Relaxed point defects in Ti8C2N3 (C2/m)

Each is one defect in a periodic cell, named by the atoms that it adds and removes. Nearby atoms may have rearranged, and its site needn't be the most stable one. Unless it was free, the lattice is the bulk crystal's, which may come from another functional.

One N vacancy (C12N17Ti48), relaxed in r2SCAN:
77
Lattice="3.5261 0 -9.7299 5.2398 9.0639 -0.0044 5.2398 -9.0639 -0.0044" pbc="T T T"
Ti 9.602 -4.47 -8.464
Ti 7.076 -3.023 -8.485
Ti 9.593 -1.568 -8.46
Ti 4.378 -1.494 -8.459
Ti 12.247 0 -8.485
Ti 4.378 1.494 -8.459
Ti 9.593 1.568 -8.46
Ti 7.076 3.023 -8.485
Ti 9.602 4.47 -8.464
Ti 7.002 -6.059 -8.423
Ti 6.97 0 -8.422
Ti 7.002 6.059 -8.423
C 5.261 -3.022 -7.358
C 5.261 3.022 -7.358
N 7.872 -7.555 -7.315
N 7.878 -4.533 -7.302
N 7.876 -1.508 -7.303
C 5.254 0 -7.267
C 10.49 0 -7.345
N 7.876 1.508 -7.303
N 7.878 4.533 -7.302
N 7.872 7.555 -7.315
C 10.499 -3.021 -7.249
C 10.499 3.021 -7.249
Ti 8.757 -6.047 -6.196
Ti 3.452 0 -6.151
Ti 8.754 0 -6.187
Ti 8.757 6.047 -6.196
Ti 6.156 -4.477 -6.144
Ti 8.692 -3.021 -6.115
Ti 6.151 -1.559 -6.139
Ti 11.401 -1.459 -6.143
Ti 11.401 1.459 -6.143
Ti 6.151 1.559 -6.139
Ti 8.692 3.021 -6.115
Ti 6.156 4.477 -6.144
N 7.003 -3.025 -4.869
N 1.763 0 -4.865
N 7.003 3.025 -4.869
Ti 7.85 -4.477 -3.595
Ti 5.314 -3.021 -3.624
Ti 7.854 -1.559 -3.599
Ti 2.605 -1.459 -3.596
Ti 5.252 0 -3.552
Ti 10.553 0 -3.587
Ti 2.605 1.459 -3.596
Ti 7.854 1.559 -3.599
Ti 5.314 3.021 -3.624
Ti 7.85 4.477 -3.595
Ti 5.248 -6.047 -3.542
Ti 5.248 6.047 -3.542
C 3.507 -3.021 -2.49
C 8.751 0 -2.472
C 3.507 3.021 -2.49
N 6.133 -7.555 -2.424
N 6.127 -4.533 -2.436
C 8.744 -3.022 -2.381
N 6.13 -1.508 -2.436
C 3.516 0 -2.394
N 6.13 1.508 -2.436
C 8.744 3.022 -2.381
N 6.127 4.533 -2.436
N 6.133 7.555 -2.424
Ti 7.004 -6.059 -1.316
Ti 4.404 -4.47 -1.275
Ti 6.929 -3.023 -1.254
Ti 4.413 -1.568 -1.279
Ti 9.627 -1.494 -1.28
Ti 1.759 0 -1.253
Ti 7.035 0 -1.317
Ti 9.627 1.494 -1.28
Ti 4.413 1.568 -1.279
Ti 6.929 3.023 -1.254
Ti 4.404 4.47 -1.275
Ti 7.004 6.059 -1.316
N 5.24 -3.018 -0.004
N 5.24 3.018 -0.004
